Relaxed structures from a DFT study of the etch step (*C)3CH + H2O(g) → (*C)3C(OH) + H2(g) (H2O replacing H) on diamond(111), with one H on each top C atom

They can include metastable forms and reference structures, such as a clean host or a free molecule. Learned potentials proposed many of the starting structures, and made any amorphous part.

A slab (C96H32), relaxed in r2SCAN+rVV10 with the first 48 atoms held:
128
Lattice="10.0616 0 0 -5.0308 8.7136 0 0 0 22.5" pbc="T T F"
H 1.258 0.726 6
H 3.773 0.726 6
H 6.288 0.726 6
H 8.804 0.726 6
H 0 2.905 6
H 2.515 2.905 6
H 5.031 2.905 6
H 7.546 2.905 6
H -1.258 5.083 6
H 1.258 5.083 6
H 3.773 5.083 6
H 6.288 5.083 6
H -2.515 7.261 6
H 0 7.261 6
H 2.515 7.261 6
H 5.031 7.261 6
C 1.258 0.726 7.101
C 3.773 0.726 7.101
C 6.288 0.726 7.101
C 8.804 0.726 7.101
C 0 2.905 7.101
C 2.515 2.905 7.101
C 5.031 2.905 7.101
C 7.546 2.905 7.101
C -1.258 5.083 7.101
C 1.258 5.083 7.101
C 3.773 5.083 7.101
C 6.288 5.083 7.101
C -2.515 7.261 7.101
C 0 7.261 7.101
C 2.515 7.261 7.101
C 5.031 7.261 7.101
C 0 0 7.615
C 2.515 0 7.615
C 5.031 0 7.615
C 7.546 0 7.615
C -1.258 2.178 7.615
C 1.258 2.178 7.615
C 3.773 2.178 7.615
C 6.288 2.178 7.615
C -2.515 4.357 7.615
C 0 4.357 7.615
C 2.515 4.357 7.615
C 5.031 4.357 7.615
C -3.773 6.535 7.615
C -1.258 6.535 7.615
C 1.258 6.535 7.615
C 3.773 6.535 7.615
C 0 0 9.155
C 2.515 0 9.155
C 5.031 0 9.155
C 7.546 0 9.155
C -1.258 2.178 9.155
C 1.258 2.178 9.155
C 3.773 2.179 9.155
C 6.288 2.178 9.155
C -2.516 4.357 9.155
C 0 4.357 9.155
C 2.515 4.357 9.155
C 5.031 4.357 9.155
C -3.773 6.535 9.155
C -1.258 6.535 9.155
C 1.258 6.535 9.155
C 3.773 6.535 9.155
C 0 1.452 9.667
C 2.515 1.453 9.667
C 5.031 1.452 9.667
C 7.546 1.452 9.667
C -1.258 3.631 9.667
C 1.258 3.631 9.667
C 3.773 3.631 9.667
C 6.288 3.631 9.667
C -2.515 5.809 9.667
C 0 5.809 9.667
C 2.515 5.809 9.667
C 5.031 5.809 9.667
C -3.773 7.988 9.667
C -1.258 7.988 9.667
C 1.258 7.987 9.667
C 3.773 7.987 9.667
C 0 1.452 11.215
C 2.515 1.452 11.215
C 5.031 1.452 11.215
C 7.546 1.452 11.215
C -1.258 3.631 11.215
C 1.257 3.631 11.215
C 3.773 3.631 11.215
C 6.288 3.631 11.215
C -2.516 5.809 11.215
C 0 5.809 11.215
C 2.515 5.809 11.215
C 5.031 5.809 11.215
C -3.773 7.988 11.215
C -1.258 7.988 11.215
C 1.258 7.987 11.215
C 3.773 7.988 11.215
C 1.257 0.726 11.702
C 3.773 0.726 11.702
C 6.289 0.726 11.702
C 8.804 0.726 11.701
C 0 2.904 11.702
C 2.515 2.905 11.702
C 5.031 2.905 11.702
C 7.546 2.905 11.702
C -1.258 5.083 11.702
C 1.258 5.083 11.702
C 3.773 5.083 11.702
C 6.289 5.083 11.702
C -2.516 7.261 11.702
C 0 7.262 11.702
C 2.515 7.261 11.702
C 5.031 7.262 11.702
H 1.257 0.727 12.806
H 3.773 0.726 12.806
H 6.289 0.725 12.806
H 8.802 0.725 12.806
H -0.001 2.905 12.806
H 2.516 2.905 12.806
H 5.031 2.905 12.806
H 7.547 2.906 12.806
H -1.258 5.084 12.806
H 1.257 5.082 12.806
H 3.773 5.082 12.806
H 6.288 5.083 12.806
H -2.516 7.261 12.806
H 0 7.261 12.806
H 2.515 7.261 12.806
H 5.031 7.262 12.806

A slab (C96H34O), relaxed in r2SCAN+rVV10 with the first 48 atoms held:
131
Lattice="10.0616 0 0 -5.0308 8.7136 0 0 0 22.5" pbc="T T F"
H 1.258 0.726 6
H 3.773 0.726 6
H 6.288 0.726 6
H 8.804 0.726 6
H 0 2.905 6
H 2.515 2.905 6
H 5.031 2.905 6
H 7.546 2.905 6
H -1.258 5.083 6
H 1.258 5.083 6
H 3.773 5.083 6
H 6.288 5.083 6
H -2.515 7.261 6
H 0 7.261 6
H 2.515 7.261 6
H 5.031 7.261 6
C 1.258 0.726 7.101
C 3.773 0.726 7.101
C 6.288 0.726 7.101
C 8.804 0.726 7.101
C 0 2.905 7.101
C 2.515 2.905 7.101
C 5.031 2.905 7.101
C 7.546 2.905 7.101
C -1.258 5.083 7.101
C 1.258 5.083 7.101
C 3.773 5.083 7.101
C 6.288 5.083 7.101
C -2.515 7.261 7.101
C 0 7.261 7.101
C 2.515 7.261 7.101
C 5.031 7.261 7.101
C 0 0 7.615
C 2.515 0 7.615
C 5.031 0 7.615
C 7.546 0 7.615
C -1.258 2.178 7.615
C 1.258 2.178 7.615
C 3.773 2.178 7.615
C 6.288 2.178 7.615
C -2.515 4.357 7.615
C 0 4.357 7.615
C 2.515 4.357 7.615
C 5.031 4.357 7.615
C -3.773 6.535 7.615
C -1.258 6.535 7.615
C 1.258 6.535 7.615
C 3.773 6.535 7.615
C 0 0 9.155
C 2.515 0 9.155
C 5.031 0 9.155
C 7.546 0 9.155
C -1.258 2.178 9.155
C 1.258 2.178 9.155
C 3.773 2.178 9.155
C 6.288 2.178 9.155
C -2.516 4.357 9.155
C 0 4.357 9.155
C 2.516 4.357 9.155
C 5.031 4.357 9.155
C -3.773 6.535 9.155
C -1.258 6.535 9.155
C 1.258 6.535 9.155
C 3.773 6.535 9.155
C 0 1.452 9.668
C 2.516 1.452 9.667
C 5.031 1.452 9.668
C 7.546 1.452 9.668
C -1.258 3.631 9.668
C 1.258 3.631 9.667
C 3.773 3.631 9.667
C 6.288 3.631 9.668
C -2.516 5.809 9.667
C 0 5.809 9.666
C 2.515 5.809 9.667
C 5.031 5.809 9.667
C -3.773 7.988 9.668
C -1.258 7.987 9.668
C 1.258 7.988 9.667
C 3.773 7.988 9.668
C 0 1.452 11.215
C 2.516 1.452 11.214
C 5.031 1.453 11.215
C 7.546 1.452 11.215
C -1.258 3.63 11.215
C 1.258 3.63 11.215
C 3.773 3.63 11.215
C 6.288 3.631 11.215
C -2.516 5.809 11.215
C -0.001 5.81 11.213
C 2.516 5.809 11.215
C 5.031 5.809 11.214
C -3.773 7.988 11.215
C -1.258 7.988 11.215
C 1.258 7.988 11.215
C 3.773 7.988 11.215
C 1.258 0.726 11.702
C 3.773 0.726 11.703
C 6.288 0.726 11.703
C 8.804 0.726 11.703
C 0 2.904 11.703
C 2.516 2.904 11.702
C 5.031 2.905 11.704
C 7.546 2.905 11.703
C -1.258 5.083 11.701
C 1.257 5.083 11.696
C 3.774 5.083 11.701
C 6.288 5.083 11.702
C -2.515 7.261 11.702
C 0 7.261 11.702
C 2.516 7.261 11.702
C 5.031 7.261 11.702
H 1.259 0.728 12.806
H 3.772 0.728 12.806
H 6.288 0.727 12.807
H 8.804 0.726 12.807
H 0 2.903 12.807
H 2.519 2.893 12.805
H 5.027 2.907 12.808
H 7.546 2.905 12.807
H -1.259 5.083 12.806
H 1.243 5.091 12.803
H 3.783 5.083 12.805
H 6.287 5.083 12.806
H -2.516 7.261 12.806
H 0.001 7.26 12.806
H 2.516 7.262 12.807
H 5.032 7.261 12.806
H 2.283 4.457 14.404
O 2.69 4.101 15.2
H 2.487 4.748 15.881

A slab (C96H34O), relaxed in r2SCAN+rVV10 with the first 48 atoms held:
131
Lattice="10.0616 0 0 -5.0308 8.7136 0 0 0 22.5" pbc="T T F"
H 1.258 0.726 6
H 3.773 0.726 6
H 6.288 0.726 6
H 8.804 0.726 6
H 0 2.905 6
H 2.515 2.905 6
H 5.031 2.905 6
H 7.546 2.905 6
H -1.258 5.083 6
H 1.258 5.083 6
H 3.773 5.083 6
H 6.288 5.083 6
H -2.515 7.261 6
H 0 7.261 6
H 2.515 7.261 6
H 5.031 7.261 6
C 1.258 0.726 7.101
C 3.773 0.726 7.101
C 6.288 0.726 7.101
C 8.804 0.726 7.101
C 0 2.905 7.101
C 2.515 2.905 7.101
C 5.031 2.905 7.101
C 7.546 2.905 7.101
C -1.258 5.083 7.101
C 1.258 5.083 7.101
C 3.773 5.083 7.101
C 6.288 5.083 7.101
C -2.515 7.261 7.101
C 0 7.261 7.101
C 2.515 7.261 7.101
C 5.031 7.261 7.101
C 0 0 7.615
C 2.515 0 7.615
C 5.031 0 7.615
C 7.546 0 7.615
C -1.258 2.178 7.615
C 1.258 2.178 7.615
C 3.773 2.178 7.615
C 6.288 2.178 7.615
C -2.515 4.357 7.615
C 0 4.357 7.615
C 2.515 4.357 7.615
C 5.031 4.357 7.615
C -3.773 6.535 7.615
C -1.258 6.535 7.615
C 1.258 6.535 7.615
C 3.773 6.535 7.615
C 0 0 9.155
C 2.515 0 9.155
C 5.031 0 9.155
C 7.546 0 9.155
C -1.258 2.178 9.155
C 1.258 2.178 9.155
C 3.773 2.178 9.155
C 6.288 2.178 9.155
C -2.516 4.357 9.155
C 0 4.357 9.155
C 2.516 4.357 9.155
C 5.031 4.357 9.155
C -3.773 6.535 9.155
C -1.258 6.535 9.155
C 1.258 6.535 9.155
C 3.773 6.535 9.155
C 0 1.452 9.666
C 2.515 1.452 9.668
C 5.031 1.452 9.668
C 7.546 1.452 9.667
C -1.258 3.631 9.667
C 1.258 3.631 9.667
C 3.773 3.631 9.668
C 6.288 3.631 9.667
C -2.515 5.809 9.667
C 0 5.809 9.667
C 2.516 5.809 9.667
C 5.031 5.809 9.668
C -3.773 7.988 9.667
C -1.258 7.988 9.668
C 1.258 7.987 9.668
C 3.773 7.987 9.667
C 0 1.451 11.213
C 2.515 1.453 11.215
C 5.031 1.452 11.215
C 7.546 1.452 11.215
C -1.258 3.63 11.215
C 1.259 3.631 11.215
C 3.773 3.631 11.215
C 6.288 3.631 11.215
C -2.516 5.81 11.214
C 0.001 5.809 11.215
C 2.516 5.809 11.214
C 5.03 5.809 11.215
C -3.773 7.988 11.215
C -1.257 7.988 11.215
C 1.258 7.987 11.215
C 3.773 7.987 11.215
C 1.258 0.726 11.702
C 3.773 0.726 11.703
C 6.288 0.726 11.702
C 8.804 0.726 11.702
C 0 2.904 11.698
C 2.515 2.905 11.704
C 5.03 2.905 11.702
C 7.546 2.904 11.701
C -1.257 5.083 11.699
C 1.258 5.083 11.703
C 3.773 5.083 11.703
C 6.288 5.083 11.702
C -2.515 7.262 11.702
C 0 7.261 11.703
C 2.515 7.261 11.702
C 5.031 7.261 11.702
H 1.257 0.729 12.807
H 3.773 0.726 12.807
H 6.288 0.725 12.806
H 8.805 0.726 12.806
H 0.005 2.891 12.803
H 2.513 2.907 12.808
H 5.03 2.905 12.806
H 7.545 2.904 12.806
H -1.263 5.091 12.805
H 1.266 5.087 12.806
H 3.771 5.083 12.806
H 6.288 5.083 12.806
H -2.515 7.262 12.806
H 0.001 7.26 12.807
H 2.515 7.259 12.806
H 5.03 7.261 12.806
H -0.118 4.132 14.472
O 0.495 4.262 15.202
H 0.016 3.953 15.975

A slab (C96H34O), relaxed in r2SCAN+rVV10 with the first 48 atoms held:
131
Lattice="10.0616 0 0 -5.0308 8.7136 0 0 0 22.5" pbc="T T F"
H 1.258 0.726 6
H 3.773 0.726 6
H 6.288 0.726 6
H 8.804 0.726 6
H 0 2.905 6
H 2.515 2.905 6
H 5.031 2.905 6
H 7.546 2.905 6
H -1.258 5.083 6
H 1.258 5.083 6
H 3.773 5.083 6
H 6.288 5.083 6
H -2.515 7.261 6
H 0 7.261 6
H 2.515 7.261 6
H 5.031 7.261 6
C 1.258 0.726 7.101
C 3.773 0.726 7.101
C 6.288 0.726 7.101
C 8.804 0.726 7.101
C 0 2.905 7.101
C 2.515 2.905 7.101
C 5.031 2.905 7.101
C 7.546 2.905 7.101
C -1.258 5.083 7.101
C 1.258 5.083 7.101
C 3.773 5.083 7.101
C 6.288 5.083 7.101
C -2.515 7.261 7.101
C 0 7.261 7.101
C 2.515 7.261 7.101
C 5.031 7.261 7.101
C 0 0 7.615
C 2.515 0 7.615
C 5.031 0 7.615
C 7.546 0 7.615
C -1.258 2.178 7.615
C 1.258 2.178 7.615
C 3.773 2.178 7.615
C 6.288 2.178 7.615
C -2.515 4.357 7.615
C 0 4.357 7.615
C 2.515 4.357 7.615
C 5.031 4.357 7.615
C -3.773 6.535 7.615
C -1.258 6.535 7.615
C 1.258 6.535 7.615
C 3.773 6.535 7.615
C 0 0 9.155
C 2.515 0 9.155
C 5.031 0 9.155
C 7.546 0 9.155
C -1.258 2.178 9.155
C 1.258 2.178 9.155
C 3.773 2.178 9.155
C 6.288 2.178 9.155
C -2.516 4.357 9.155
C 0 4.357 9.155
C 2.516 4.357 9.155
C 5.031 4.357 9.155
C -3.773 6.535 9.155
C -1.258 6.535 9.155
C 1.258 6.535 9.155
C 3.773 6.535 9.155
C 0 1.452 9.667
C 2.515 1.452 9.667
C 5.031 1.452 9.668
C 7.546 1.452 9.668
C -1.258 3.631 9.667
C 1.258 3.631 9.667
C 3.773 3.631 9.667
C 6.289 3.631 9.668
C -2.516 5.809 9.667
C 0 5.809 9.667
C 2.515 5.809 9.667
C 5.031 5.809 9.667
C -3.773 7.987 9.667
C -1.258 7.987 9.668
C 1.258 7.988 9.668
C 3.773 7.987 9.667
C 0 1.451 11.214
C 2.515 1.452 11.215
C 5.031 1.452 11.215
C 7.546 1.453 11.215
C -1.259 3.631 11.215
C 1.258 3.63 11.215
C 3.774 3.631 11.215
C 6.289 3.631 11.215
C -2.516 5.809 11.214
C -0.001 5.809 11.215
C 2.516 5.81 11.214
C 5.031 5.809 11.215
C -3.773 7.987 11.215
C -1.258 7.987 11.215
C 1.257 7.988 11.215
C 3.773 7.988 11.215
C 1.258 0.726 11.702
C 3.773 0.726 11.702
C 6.289 0.726 11.702
C 8.804 0.726 11.702
C -0.001 2.904 11.7
C 2.516 2.904 11.701
C 5.031 2.905 11.702
C 7.546 2.905 11.704
C -1.259 5.083 11.703
C 1.258 5.083 11.698
C 3.773 5.083 11.702
C 6.289 5.083 11.703
C -2.515 7.261 11.703
C 0 7.261 11.703
C 2.515 7.262 11.702
C 5.031 7.261 11.702
H 1.257 0.725 12.806
H 3.773 0.725 12.806
H 6.289 0.727 12.806
H 8.804 0.727 12.806
H -0.005 2.895 12.805
H 2.517 2.903 12.807
H 5.032 2.905 12.806
H 7.548 2.907 12.807
H -1.268 5.087 12.805
H 1.265 5.09 12.805
H 3.774 5.083 12.806
H 6.291 5.083 12.806
H -2.514 7.259 12.806
H -0.002 7.26 12.807
H 2.515 7.262 12.806
H 5.031 7.261 12.806
H 0.133 4.337 14.501
O -0.499 4.467 15.214
H -0.015 4.228 16.009

A slab (C96H32O), relaxed in r2SCAN+rVV10 with the first 48 atoms held:
129
Lattice="10.0616 0 0 -5.0308 8.7136 0 0 0 22.5" pbc="T T F"
H 1.258 0.726 6
H 3.773 0.726 6
H 6.288 0.726 6
H 8.804 0.726 6
H 0 2.905 6
H 2.515 2.905 6
H 5.031 2.905 6
H 7.546 2.905 6
H -1.258 5.083 6
H 1.258 5.083 6
H 3.773 5.083 6
H 6.288 5.083 6
H -2.515 7.261 6
H 0 7.261 6
H 2.515 7.261 6
H 5.031 7.261 6
C 1.258 0.726 7.101
C 3.773 0.726 7.101
C 6.288 0.726 7.101
C 8.804 0.726 7.101
C 0 2.905 7.101
C 2.515 2.905 7.101
C 5.031 2.905 7.101
C 7.546 2.905 7.101
C -1.258 5.083 7.101
C 1.258 5.083 7.101
C 3.773 5.083 7.101
C 6.288 5.083 7.101
C -2.515 7.261 7.101
C 0 7.261 7.101
C 2.515 7.261 7.101
C 5.031 7.261 7.101
C 0 0 7.615
C 2.515 0 7.615
C 5.031 0 7.615
C 7.546 0 7.615
C -1.258 2.178 7.615
C 1.258 2.178 7.615
C 3.773 2.178 7.615
C 6.288 2.178 7.615
C -2.515 4.357 7.615
C 0 4.357 7.615
C 2.515 4.357 7.615
C 5.031 4.357 7.615
C -3.773 6.535 7.615
C -1.258 6.535 7.615
C 1.258 6.535 7.615
C 3.773 6.535 7.615
C 0 0 9.154
C 2.515 0 9.154
C 5.031 0 9.154
C 7.546 0 9.155
C -1.258 2.178 9.155
C 1.258 2.179 9.155
C 3.773 2.179 9.154
C 6.288 2.178 9.155
C -2.516 4.357 9.155
C 0 4.356 9.156
C 2.515 4.357 9.155
C 5.03 4.357 9.155
C -3.774 6.536 9.154
C -1.258 6.535 9.157
C 1.258 6.535 9.156
C 3.773 6.535 9.156
C 0 1.452 9.667
C 2.515 1.453 9.667
C 5.031 1.453 9.667
C 7.546 1.452 9.667
C -1.258 3.631 9.667
C 1.258 3.632 9.669
C 3.773 3.631 9.668
C 6.288 3.631 9.667
C -2.516 5.809 9.666
C 0.002 5.808 9.671
C 2.514 5.808 9.669
C 5.031 5.809 9.667
C -3.773 7.988 9.667
C -1.258 7.988 9.666
C 1.258 7.988 9.667
C 3.773 7.987 9.667
C 0 1.452 11.214
C 2.515 1.453 11.214
C 5.031 1.453 11.214
C 7.546 1.452 11.214
C -1.259 3.629 11.214
C 1.258 3.628 11.216
C 3.773 3.631 11.214
C 6.288 3.631 11.214
C -2.518 5.81 11.213
C -0.001 5.81 11.224
C 2.518 5.81 11.216
C 5.03 5.809 11.213
C -3.774 7.988 11.214
C -1.26 7.989 11.212
C 1.259 7.989 11.214
C 3.773 7.988 11.214
C 1.257 0.727 11.701
C 3.772 0.727 11.701
C 6.289 0.727 11.701
C 8.804 0.726 11.701
C -0.002 2.903 11.704
C 2.517 2.903 11.705
C 5.031 2.905 11.701
C 7.545 2.904 11.701
C -1.264 5.08 11.702
C 1.261 5.081 11.722
C 3.775 5.082 11.705
C 6.287 5.083 11.701
C -2.516 7.262 11.7
C -0.001 7.269 11.702
C 2.516 7.263 11.704
C 5.03 7.261 11.701
H 1.257 0.729 12.805
H 3.771 0.727 12.805
H 6.29 0.726 12.805
H 8.803 0.725 12.805
H 0.001 2.901 12.804
H 2.517 2.904 12.805
H 5.03 2.906 12.805
H 7.547 2.904 12.805
H -1.298 5.072 12.806
H 3.774 5.083 12.805
H 6.287 5.084 12.805
H -2.516 7.262 12.805
H -0.01 7.301 12.806
H 2.52 7.261 12.804
H 5.029 7.261 12.805
O 1.317 5.05 13.16
H 0.536 5.489 13.506

A slab (C96H32O), relaxed in r2SCAN+rVV10 with the first 48 atoms held:
129
Lattice="10.0616 0 0 -5.0308 8.7136 0 0 0 22.5" pbc="T T F"
H 1.258 0.726 6
H 3.773 0.726 6
H 6.288 0.726 6
H 8.804 0.726 6
H 0 2.904 6
H 2.515 2.904 6
H 5.031 2.904 6
H 7.546 2.904 6
H -1.258 5.083 6
H 1.258 5.083 6
H 3.773 5.083 6
H 6.288 5.083 6
H -2.515 7.261 6
H 0 7.261 6
H 2.515 7.261 6
H 5.031 7.261 6
C 1.258 0.726 7.101
C 3.773 0.726 7.101
C 6.288 0.726 7.101
C 8.804 0.726 7.101
C 0 2.904 7.101
C 2.515 2.904 7.101
C 5.031 2.904 7.101
C 7.546 2.904 7.101
C -1.258 5.083 7.101
C 1.258 5.083 7.101
C 3.773 5.083 7.101
C 6.288 5.083 7.101
C -2.515 7.261 7.101
C 0 7.261 7.101
C 2.515 7.261 7.101
C 5.031 7.261 7.101
C 0 0 7.614
C 2.515 0 7.614
C 5.031 0 7.614
C 7.546 0 7.614
C -1.258 2.178 7.614
C 1.258 2.178 7.614
C 3.773 2.178 7.614
C 6.288 2.178 7.614
C -2.515 4.357 7.614
C 0 4.357 7.614
C 2.515 4.357 7.614
C 5.031 4.357 7.614
C -3.773 6.535 7.614
C -1.258 6.535 7.614
C 1.258 6.535 7.614
C 3.773 6.535 7.614
C 0 0 9.154
C 2.515 0 9.154
C 5.03 0 9.154
C 7.546 0 9.154
C -1.258 2.178 9.154
C 1.258 2.179 9.156
C 3.773 2.178 9.154
C 6.288 2.178 9.154
C -2.515 4.357 9.154
C 0 4.357 9.156
C 2.515 4.357 9.156
C 5.031 4.357 9.154
C -3.773 6.535 9.153
C -1.258 6.535 9.155
C 1.258 6.535 9.155
C 3.773 6.535 9.155
C 0 1.452 9.667
C 2.515 1.452 9.667
C 5.031 1.452 9.666
C 7.546 1.452 9.666
C -1.258 3.63 9.668
C 1.257 3.633 9.67
C 3.773 3.63 9.667
C 6.288 3.631 9.667
C -2.516 5.809 9.666
C 0.001 5.808 9.669
C 2.514 5.808 9.669
C 5.031 5.809 9.666
C -3.773 7.987 9.666
C -1.258 7.988 9.666
C 1.258 7.987 9.666
C 3.773 7.987 9.666
C 0 1.452 11.213
C 2.515 1.452 11.213
C 5.031 1.452 11.214
C 7.546 1.452 11.214
C -1.258 3.63 11.214
C 1.257 3.626 11.219
C 3.774 3.63 11.214
C 6.288 3.63 11.214
C -2.516 5.809 11.213
C -0.003 5.808 11.219
C 2.518 5.808 11.219
C 5.031 5.809 11.213
C -3.773 7.988 11.214
C -1.26 7.988 11.212
C 1.258 7.989 11.213
C 3.775 7.988 11.212
C 1.257 0.726 11.701
C 3.773 0.726 11.7
C 6.289 0.727 11.7
C 8.804 0.726 11.7
C -0.003 2.901 11.705
C 2.518 2.901 11.706
C 5.031 2.904 11.701
C 7.546 2.905 11.701
C -1.262 5.081 11.705
C 1.258 5.077 11.72
C 3.777 5.081 11.704
C 6.288 5.083 11.7
C -2.516 7.261 11.7
C -0.001 7.265 11.7
C 2.517 7.264 11.7
C 5.031 7.261 11.7
H 1.257 0.728 12.804
H 3.771 0.726 12.804
H 6.289 0.727 12.805
H 8.804 0.725 12.804
H -0.004 2.899 12.805
H 2.52 2.899 12.805
H 5.03 2.906 12.805
H 7.548 2.906 12.805
H -1.266 5.079 12.805
H 3.781 5.078 12.805
H 6.288 5.083 12.804
H -2.515 7.26 12.804
H -0.021 7.289 12.805
H 2.536 7.287 12.804
H 5.031 7.261 12.804
O 1.258 4.992 13.153
H 1.253 5.888 13.504

A slab (C96H32O), relaxed in r2SCAN+rVV10 with the first 48 atoms held:
129
Lattice="10.0616 0 0 -5.0308 8.7136 0 0 0 22.5" pbc="T T F"
H 1.258 0.726 6
H 3.773 0.726 6
H 6.288 0.726 6
H 8.804 0.726 6
H 0 2.905 6
H 2.515 2.905 6
H 5.031 2.905 6
H 7.546 2.905 6
H -1.258 5.083 6
H 1.258 5.083 6
H 3.773 5.083 6
H 6.288 5.083 6
H -2.515 7.261 6
H 0 7.261 6
H 2.515 7.261 6
H 5.031 7.261 6
C 1.258 0.726 7.101
C 3.773 0.726 7.101
C 6.288 0.726 7.101
C 8.804 0.726 7.101
C 0 2.905 7.101
C 2.515 2.905 7.101
C 5.031 2.905 7.101
C 7.546 2.905 7.101
C -1.258 5.083 7.101
C 1.258 5.083 7.101
C 3.773 5.083 7.101
C 6.288 5.083 7.101
C -2.515 7.261 7.101
C 0 7.261 7.101
C 2.515 7.261 7.101
C 5.031 7.261 7.101
C 0 0 7.615
C 2.515 0 7.615
C 5.031 0 7.615
C 7.546 0 7.615
C -1.258 2.178 7.615
C 1.258 2.178 7.615
C 3.773 2.178 7.615
C 6.288 2.178 7.615
C -2.515 4.357 7.615
C 0 4.357 7.615
C 2.515 4.357 7.615
C 5.031 4.357 7.615
C -3.773 6.535 7.615
C -1.258 6.535 7.615
C 1.258 6.535 7.615
C 3.773 6.535 7.615
C 0 0 9.154
C 2.515 0 9.154
C 5.03 0 9.154
C 7.546 0 9.155
C -1.258 2.178 9.154
C 1.258 2.179 9.156
C 3.773 2.179 9.154
C 6.288 2.178 9.155
C -2.516 4.357 9.155
C 0 4.357 9.156
C 2.515 4.357 9.156
C 5.031 4.357 9.155
C -3.773 6.535 9.154
C -1.258 6.535 9.156
C 1.258 6.535 9.156
C 3.773 6.535 9.156
C 0 1.452 9.667
C 2.515 1.452 9.667
C 5.031 1.452 9.667
C 7.546 1.452 9.667
C -1.258 3.631 9.668
C 1.258 3.633 9.67
C 3.773 3.631 9.668
C 6.288 3.631 9.667
C -2.516 5.809 9.667
C 0.002 5.808 9.67
C 2.514 5.808 9.669
C 5.031 5.809 9.667
C -3.773 7.987 9.666
C -1.258 7.988 9.666
C 1.258 7.987 9.666
C 3.773 7.987 9.666
C 0 1.452 11.213
C 2.515 1.452 11.213
C 5.031 1.453 11.214
C 7.547 1.452 11.214
C -1.258 3.63 11.214
C 1.257 3.626 11.219
C 3.774 3.63 11.214
C 6.288 3.631 11.214
C -2.516 5.809 11.213
C -0.003 5.808 11.22
C 2.518 5.808 11.218
C 5.031 5.809 11.213
C -3.773 7.988 11.214
C -1.26 7.989 11.212
C 1.258 7.99 11.213
C 3.775 7.988 11.212
C 1.257 0.726 11.701
C 3.773 0.727 11.7
C 6.289 0.727 11.701
C 8.804 0.726 11.7
C -0.003 2.901 11.705
C 2.518 2.902 11.706
C 5.031 2.905 11.701
C 7.546 2.905 11.701
C -1.263 5.081 11.705
C 1.258 5.077 11.721
C 3.777 5.081 11.705
C 6.288 5.083 11.701
C -2.516 7.261 11.7
C -0.001 7.266 11.7
C 2.517 7.264 11.7
C 5.031 7.261 11.701
H 1.257 0.728 12.804
H 3.771 0.726 12.804
H 6.289 0.727 12.805
H 8.804 0.726 12.804
H -0.004 2.899 12.805
H 2.52 2.899 12.805
H 5.03 2.906 12.805
H 7.548 2.905 12.805
H -1.269 5.078 12.805
H 3.778 5.079 12.805
H 6.288 5.083 12.804
H -2.516 7.261 12.805
H -0.022 7.295 12.805
H 2.534 7.282 12.804
H 5.03 7.261 12.804
O 1.263 4.994 13.154
H 1.126 5.88 13.503
